Relaxed point defects in HgCu2ZnSn2Li2S8 (P-4)

Each is one defect in a periodic cell, named by the atoms that it adds and removes. Nearby atoms may have rearranged, and its site needn't be the most stable one. Unless it was free, the lattice is the bulk crystal's, which may come from another functional.

One S vacancy (Cu8Hg4Li8S31Sn8Zn4, charge +2), relaxed in r2SCAN:
63
Lattice="-11.1738 0 0 0 -11.1738 0 -5.5869 -5.5869 10.9297" pbc="T T T"
Cu -2.779 -8.322 0.025
Cu -8.358 -2.848 0.03
Cu -2.76 -2.785 0.024
Hg -5.531 -0.036 0.038
Hg -0.076 -5.61 0.058
S -4.089 -9.644 1.42
S -1.466 -7.161 1.446
S -7.157 -7.089 1.444
S -9.691 -4.083 1.413
S -4.074 -4.105 1.378
S -7.066 -1.533 1.397
S -1.53 -1.462 1.468
Sn -11.021 -8.547 2.727
Sn -5.6 -8.371 2.803
Li -2.794 -5.601 2.809
Sn -11.168 -2.79 2.814
Sn -5.56 -2.819 2.795
Li -8.227 -11.322 2.935
Li -2.808 -11.101 2.888
Li -8.439 -5.569 2.877
S -9.833 -12.523 4.235
S -4.231 -12.549 4.216
S -6.986 -9.759 4.226
S -4.231 -6.954 4.216
S -12.566 -4.195 4.213
S -6.954 -4.198 4.216
S -12.532 -9.768 4.263
S -9.842 -6.979 4.258
Zn -8.359 -13.936 5.442
Zn -2.815 -13.949 5.462
Cu -11.221 -11.163 5.493
Cu -5.601 -11.165 5.454
Zn -2.8 -8.355 5.451
Zn -8.397 -8.348 5.501
Cu -11.186 -5.575 5.45
Cu -5.59 -5.584 5.464
S -9.796 -4.209 6.647
S -12.569 -12.563 6.723
S -6.97 -12.535 6.72
S -9.8 -9.802 6.723
S -4.218 -9.796 6.673
S -12.56 -6.95 6.712
S -6.95 -6.944 6.739
S -4.228 -4.206 6.707
Li -11.151 -13.958 8.099
Li -5.601 -13.958 8.12
Sn -13.979 -11.152 8.095
Sn -8.379 -11.155 8.134
Li -11.172 -8.378 8.126
Li -5.557 -8.391 8.12
Sn -8.424 -5.58 8.093
Sn -13.956 -5.543 8.102
S -12.602 -15.288 9.511
S -7.142 -15.232 9.537
S -9.661 -12.681 9.525
S -15.277 -12.646 9.507
S -12.69 -9.669 9.51
S -7.072 -9.658 9.533
S -15.168 -7.104 9.542
S -9.641 -7.102 9.524
Cu -13.598 -13.624 10.574
Hg -5.841 -5.895 10.607
Hg -11.204 -11.18 10.919

One S vacancy (Cu8Hg4Li8S31Sn8Zn4), relaxed in r2SCAN:
63
Lattice="-11.1738 0 0 0 -11.1738 0 -5.5869 -5.5869 10.9297" pbc="T T T"
Cu -2.727 -2.767 0.019
Hg -5.536 -0.063 0.025
Hg -0.045 -5.64 0.068
Hg -10.882 -10.652 0.537
S -4.08 -9.669 1.391
S -7.133 -7.081 1.404
S -1.523 -7.141 1.43
S -9.685 -4.089 1.418
S -4.059 -4.083 1.393
S -7.078 -1.554 1.389
S -1.429 -1.439 1.365
Sn -11.158 -8.687 2.574
Li -2.815 -11.226 2.819
Sn -5.591 -8.387 2.767
Li -2.774 -5.619 2.82
Sn -11.21 -2.795 2.785
Sn -5.58 -2.836 2.81
Li -8.253 -11.359 2.926
Li -8.472 -5.633 2.861
S -9.905 -7.15 4.103
S -9.835 -12.575 4.231
S -4.249 -12.569 4.236
S -12.613 -9.82 4.208
S -6.984 -9.784 4.186
S -4.252 -6.968 4.199
S -12.547 -4.214 4.232
S -6.974 -4.236 4.213
Cu -11.204 -11.146 5.441
Zn -8.427 -8.375 5.445
Zn -2.82 -8.383 5.426
Cu -11.181 -5.705 5.392
Cu -5.608 -11.148 5.463
Cu -5.609 -5.601 5.474
Zn -8.393 -2.824 5.47
Zn -2.806 -2.8 5.472
S -12.58 -12.53 6.713
S -6.993 -12.546 6.706
S -9.816 -9.809 6.713
S -4.265 -9.747 6.735
S -12.62 -6.968 6.727
S -6.976 -6.996 6.717
S -9.777 -4.324 6.655
S -4.225 -4.22 6.711
Li -11.107 -13.971 8.029
Li -5.623 -13.988 8.117
Sn -8.385 -11.157 8.128
Sn -14.004 -11.14 8.089
Li -11.191 -8.371 8.112
Sn -13.997 -5.561 8.159
Sn -8.331 -5.596 8.16
Li -5.567 -8.274 8.264
S -12.548 -15.29 9.464
S -15.265 -12.669 9.499
S -9.684 -12.668 9.52
S -7.073 -9.69 9.542
S -12.764 -9.613 9.517
S -9.64 -7.125 9.519
S -7.047 -15.289 9.565
S -15.339 -6.793 9.766
Cu -13.565 -13.664 10.55
Cu -8.364 -13.974 10.895
Hg -11.199 -11.112 10.87
Cu -14.086 -8.331 10.893

One S vacancy (Cu8Hg4Li8S31Sn8Zn4, charge -2), relaxed in r2SCAN:
63
Lattice="-11.1738 0 0 0 -11.1738 0 -5.5869 -5.5869 10.9297" pbc="T T T"
Cu -2.686 -8.441 0.033
Cu -2.706 -2.701 0.068
Hg -10.069 -10.113 0.171
Hg -11.278 -5.735 0.209
S -1.34 -1.337 1.278
S -4.123 -9.69 1.388
S -7.184 -7.162 1.352
S -9.698 -4.084 1.414
S -4.086 -4.065 1.39
S -7.133 -1.511 1.398
S -1.405 -7.315 1.58
Li -8.523 -11.125 2.723
Sn -11.245 -2.721 2.715
Li -2.755 -11.226 2.767
Sn -5.641 -8.418 2.764
Li -2.735 -5.681 2.78
Li -8.474 -5.638 2.841
Sn -5.613 -2.8 2.79
Sn -10.911 -8.834 2.883
S -9.85 -12.543 4.205
S -4.257 -12.549 4.206
S -7.053 -9.798 4.178
S -4.308 -6.964 4.174
S -12.565 -4.171 4.185
S -6.994 -4.21 4.197
S -12.73 -9.849 4.321
S -9.849 -6.966 4.275
Cu -5.655 -11.163 5.437
Zn -2.891 -8.385 5.444
Cu -11.209 -5.556 5.444
Zn -8.423 -2.784 5.444
Cu -11.241 -11.158 5.479
Zn -8.428 -8.312 5.48
Cu -5.641 -5.582 5.469
Zn -2.823 -2.8 5.452
S -12.613 -12.555 6.741
S -6.994 -12.563 6.721
S -9.796 -9.838 6.727
S -4.341 -9.766 6.73
S -12.604 -6.968 6.653
S -9.783 -4.218 6.705
S -4.227 -4.224 6.707
S -6.975 -6.973 6.753
Li -11.096 -13.916 8.069
Sn -14.044 -11.129 8.088
Li -11.2 -8.377 8.073
Sn -14.01 -5.656 8.113
Li -5.643 -14.032 8.177
Sn -8.373 -11.174 8.171
Li -5.624 -8.352 8.241
Sn -8.348 -5.551 8.179
S -12.542 -15.322 9.354
S -15.279 -12.643 9.503
S -12.717 -9.66 9.504
S -9.654 -7.142 9.497
S -7.026 -15.378 9.618
S -9.622 -12.708 9.588
S -7.083 -9.73 9.616
S -15.311 -7.024 9.559
Cu -13.762 -13.913 10.616
Hg -11.204 -11.18 10.903
Cu -14.045 -8.364 10.884
Hg -11.167 -5.654 10.898

One S vacancy (Cu16Hg8Li16S63Sn16Zn8, charge -1, atomic moments summing to 0.7 μB), relaxed in r2SCAN:
127
Lattice="0 11.1738 -10.9297 11.1738 0 -10.9297 -11.1738 0 -10.9297" pbc="T T T"
Sn -0.045 8.451 -30.061
Li -2.718 11.124 -30.028
Li 2.812 11.124 -29.973
S 1.355 9.808 -28.587
Zn 2.774 8.405 -27.345
S 1.367 6.968 -26.095
S -1.375 9.773 -26.056
S 4.195 9.805 -26.072
Sn -2.793 11.155 -24.664
Li 0.002 8.361 -24.645
S 1.462 4.092 -23.276
S 4.064 7.09 -23.258
S -4.044 9.62 -23.262
S 1.515 9.664 -23.258
S 7.131 9.659 -23.277
S -1.476 7.048 -23.245
Cu -2.703 2.743 -21.855
Hg -5.551 11.114 -21.862
Hg -0.005 11.168 -21.87
Hg 5.621 11.158 -21.887
Hg 5.566 5.595 -21.822
Cu -2.763 8.337 -21.843
Cu 2.789 8.378 -21.843
Cu 8.478 8.507 -21.778
Hg -0.093 5.498 -21.718
Hg 0.993 0.888 -21.482
S 9.88 9.843 -20.588
S 3.995 4.001 -20.481
S 7.113 7.127 -20.467
S -7.087 9.645 -20.455
S -4.074 7.064 -20.435
S 1.489 7.084 -20.448
S -1.501 9.661 -20.439
S 4.087 9.67 -20.444
S -1.497 3.989 -20.343
Sn 0.152 2.551 -19.121
Sn -5.574 2.78 -19.062
Sn 5.557 2.763 -19.071
Sn -5.571 8.369 -19.053
Sn 5.59 8.378 -19.052
Li -2.77 5.546 -19.014
Li -8.377 5.585 -19.025
Li 2.743 5.55 -19.019
Li 8.376 5.59 -19.045
Sn 0.002 8.37 -19.045
Li -2.789 11.161 -19.02
Li 2.8 11.166 -19.027
S 6.93 4.183 -17.659
S 4.214 6.943 -17.652
S 9.814 6.992 -17.678
S 6.973 9.787 -17.653
S -1.432 1.361 -17.607
S 4.171 1.381 -17.641
S -4.235 4.2 -17.618
S 1.338 4.198 -17.617
S -6.954 6.98 -17.628
S -1.372 6.975 -17.618
S -4.224 9.792 -17.618
S 1.373 9.781 -17.629
Cu -0.036 0.009 -16.401
Cu 5.575 0.018 -16.39
Zn -2.785 2.789 -16.398
Zn 2.758 2.845 -16.386
Zn 8.359 2.777 -16.384
Cu -5.591 5.595 -16.383
Cu 0.006 5.588 -16.38
Cu 5.586 5.578 -16.393
Zn -2.782 8.399 -16.362
Zn 2.791 8.352 -16.396
Zn 8.392 8.368 -16.408
Cu 0.001 11.165 -16.376
Cu 5.596 11.159 -16.406
S 9.786 4.216 -15.169
S 4.219 9.767 -15.164
S 6.986 1.347 -15.123
S -4.208 1.353 -15.138
S 1.371 1.367 -15.148
S -6.981 4.228 -15.135
S -1.391 4.225 -15.12
S 4.219 4.211 -15.115
S 6.979 6.942 -15.149
S -4.2 6.959 -15.134
S 1.359 6.98 -15.108
S -1.376 9.805 -15.111
Li -5.544 2.822 -13.766
Sn 2.786 0.01 -13.73
Li -0.003 2.789 -13.735
Li 5.612 2.779 -13.718
Sn -8.411 5.602 -13.734
Sn -2.787 5.603 -13.7
Sn 2.789 5.589 -13.725
Sn 8.388 5.57 -13.723
Li -5.582 8.389 -13.732
Li 5.593 8.355 -13.737
Sn 2.784 11.112 -13.747
Li 0.013 8.451 -13.625
S -6.994 1.435 -12.422
S -1.523 1.499 -12.33
S 4.073 1.504 -12.321
S 7.14 4.05 -12.31
S -4.082 4.093 -12.308
S 1.513 4.075 -12.326
S -1.516 7.102 -12.285
S 4.056 7.105 -12.319
S 9.78 1.421 -12.238
S 1.465 9.827 -12.22
Cu -8.221 2.846 -11.202
Hg 5.598 5.574 -10.978
Cu 2.73 8.416 -10.962
Cu -2.795 2.791 -10.919
Cu 2.8 2.794 -10.909
Hg 0.03 5.61 -10.921
S -4.082 1.49 -9.512
S 1.502 1.495 -9.51
S 7.098 1.497 -9.525
S -1.495 4.079 -9.521
S 4.094 4.09 -9.512
S 1.519 7.097 -9.493
Sn -0.003 2.787 -8.121
S -1.367 1.375 -6.697
S 4.224 1.378 -6.704
S 1.37 4.192 -6.703
Zn 2.798 2.781 -5.456
Cu -0.014 5.599 -5.496
S 1.396 1.36 -4.211
Li -0.056 2.743 -2.798
Sn -2.716 0.05 -2.727

One S vacancy (Cu8Hg4Li8S31Sn8Zn4), relaxed in HSE06:
63
Lattice="-11.1738 0 0 0 -11.1738 0 -5.5869 -5.5869 10.9297" pbc="T T T"
Cu -2.726 -2.757 0.022
Hg -5.533 -0.063 0.019
Hg -0.043 -5.631 0.064
Hg -10.891 -10.648 0.53
S -4.103 -9.683 1.408
S -7.102 -7.068 1.413
S -1.509 -7.124 1.437
S -9.71 -4.101 1.433
S -4.087 -4.092 1.409
S -7.052 -1.546 1.4
S -1.391 -1.421 1.38
Sn -11.186 -8.692 2.557
Li -2.807 -11.229 2.811
Sn -5.593 -8.388 2.763
Li -2.777 -5.614 2.818
Sn -11.207 -2.791 2.784
Sn -5.582 -2.835 2.807
Li -8.224 -11.38 2.942
Li -8.471 -5.636 2.85
S -9.906 -7.186 4.049
S -9.826 -12.586 4.208
S -4.242 -12.584 4.208
S -12.612 -9.813 4.188
S -6.983 -9.773 4.162
S -4.25 -6.982 4.175
S -12.541 -4.203 4.207
S -6.979 -4.222 4.188
Cu -11.201 -11.152 5.445
Zn -8.427 -8.377 5.439
Zn -2.818 -8.383 5.43
Cu -11.171 -5.718 5.387
Cu -5.602 -11.15 5.463
Cu -5.608 -5.601 5.475
Zn -8.394 -2.825 5.475
Zn -2.801 -2.803 5.465
S -12.598 -12.533 6.737
S -7.004 -12.547 6.727
S -9.8 -9.802 6.736
S -6.988 -7.002 6.739
S -9.763 -4.321 6.686
S -4.212 -4.21 6.734
S -4.256 -9.736 6.763
S -12.635 -6.972 6.755
Li -11.114 -13.975 8.035
Li -5.628 -13.987 8.124
Sn -8.387 -11.16 8.13
Sn -14.008 -11.138 8.095
Li -11.192 -8.372 8.119
Sn -13.998 -5.558 8.161
Sn -8.325 -5.591 8.164
Li -5.569 -8.264 8.28
S -12.547 -15.316 9.453
S -15.279 -12.643 9.486
S -9.706 -12.637 9.497
S -7.067 -9.713 9.524
S -12.749 -9.646 9.505
S -9.649 -7.098 9.498
S -7.037 -15.304 9.557
S -15.346 -6.748 9.767
Cu -13.58 -13.679 10.561
Cu -8.373 -13.965 10.888
Hg -11.195 -11.111 10.882
Cu -14.089 -8.334 10.89

One S vacancy (Cu8Hg4Li8S31Sn8Zn4, charge -1, atomic moments summing to 0.7 μB), relaxed in HSE06:
63
Lattice="-11.1738 0 0 0 -11.1738 0 -5.5869 -5.5869 10.9297" pbc="T T T"
Hg -0.085 -5.648 0.138
Cu -2.708 -2.702 0.073
Hg -10.263 -10.311 0.347
S -1.305 -1.339 1.295
S -4.135 -9.7 1.406
S -7.154 -7.141 1.378
S -9.71 -4.097 1.432
S -4.116 -4.082 1.405
S -7.082 -1.523 1.398
S -1.488 -7.174 1.506
Li -2.743 -11.238 2.749
Sn -11.061 -8.655 2.709
Sn -11.232 -2.736 2.727
Li -8.365 -11.266 2.826
Sn -5.634 -8.418 2.762
Li -8.455 -5.629 2.839
Li -2.785 -5.621 2.81
Sn -5.601 -2.806 2.801
S -9.834 -12.569 4.192
S -4.236 -12.562 4.183
S -12.639 -9.825 4.223
S -7.032 -9.786 4.167
S -9.854 -7.04 4.188
S -4.286 -7 4.161
S -12.549 -4.167 4.171
S -6.986 -4.204 4.185
Zn -2.843 -8.406 5.425
Cu -11.177 -5.596 5.425
Zn -2.807 -2.801 5.447
Cu -11.221 -11.167 5.466
Cu -5.624 -11.162 5.453
Zn -8.426 -8.343 5.48
Cu -5.62 -5.597 5.468
Zn -8.416 -2.8 5.463
S -7.008 -12.554 6.737
S -9.791 -9.825 6.748
S -12.604 -6.983 6.686
S -9.767 -4.253 6.733
S -4.202 -4.221 6.717
S -12.612 -12.554 6.757
S -4.276 -9.765 6.765
S -6.984 -6.984 6.764
Li -11.132 -13.956 8.087
Li -5.651 -14.023 8.138
Sn -14.032 -11.163 8.113
Li -11.198 -8.386 8.101
Sn -13.996 -5.636 8.101
Sn -8.386 -11.176 8.159
Sn -8.323 -5.559 8.187
Li -5.601 -8.316 8.258
S -12.59 -15.348 9.417
S -9.686 -12.661 9.54
S -15.328 -12.643 9.501
S -12.723 -9.693 9.5
S -9.656 -7.107 9.485
S -7.017 -15.346 9.589
S -7.085 -9.724 9.559
S -15.319 -6.896 9.616
Cu -13.817 -13.909 10.653
Cu -8.329 -14.003 10.922
Hg -11.212 -11.166 10.923
Cu -14.062 -8.36 10.87
Hg -11.141 -5.655 10.909

One S vacancy (Cu8Hg4Li8S31Sn8Zn4, charge -2), relaxed in HSE06:
63
Lattice="-11.1738 0 0 0 -11.1738 0 -5.5869 -5.5869 10.9297" pbc="T T T"
Cu -2.697 -8.431 0.031
Cu -2.706 -2.701 0.069
Hg -10.067 -10.156 0.175
Hg -11.272 -5.738 0.21
S -1.323 -1.327 1.299
S -4.153 -9.706 1.406
S -7.151 -7.133 1.369
S -9.724 -4.093 1.429
S -4.12 -4.084 1.407
S -7.11 -1.496 1.411
S -1.394 -7.303 1.589
Li -8.518 -11.125 2.724
Sn -11.247 -2.722 2.718
Li -2.746 -11.22 2.768
Sn -5.644 -8.416 2.763
Li -2.735 -5.684 2.778
Li -8.482 -5.635 2.843
Sn -5.615 -2.798 2.785
Sn -10.916 -8.828 2.871
S -4.252 -12.564 4.18
S -9.845 -12.549 4.178
S -7.061 -9.779 4.153
S -4.303 -6.982 4.154
S -12.567 -4.161 4.16
S -6.998 -4.195 4.174
S -12.724 -9.833 4.3
S -9.85 -6.98 4.254
Zn -8.421 -13.953 5.444
Cu -5.655 -11.163 5.431
Cu -11.202 -5.553 5.443
Cu -11.242 -11.162 5.479
Zn -2.886 -8.388 5.452
Zn -8.426 -8.301 5.485
Cu -5.637 -5.583 5.47
Zn -2.818 -2.803 5.451
S -7.001 -12.564 6.745
S -9.775 -9.834 6.748
S -12.613 -6.968 6.669
S -9.766 -4.21 6.73
S -4.21 -4.22 6.726
S -12.627 -12.558 6.768
S -4.329 -9.769 6.757
S -6.98 -6.974 6.783
Li -11.106 -13.927 8.075
Sn -14.048 -11.133 8.101
Li -11.198 -8.374 8.069
Sn -14.013 -5.661 8.109
Li -5.638 -14.032 8.18
Sn -8.372 -11.177 8.171
Li -5.622 -8.356 8.245
Sn -8.343 -5.543 8.183
S -12.542 -15.352 9.342
S -15.293 -12.624 9.501
S -12.696 -9.687 9.481
S -9.666 -7.114 9.476
S -15.315 -7.018 9.528
S -7.023 -15.379 9.598
S -9.652 -12.675 9.561
S -7.069 -9.759 9.598
Cu -13.758 -13.914 10.627
Hg -11.207 -11.176 10.906
Cu -14.045 -8.367 10.881
Hg -11.171 -5.651 10.893
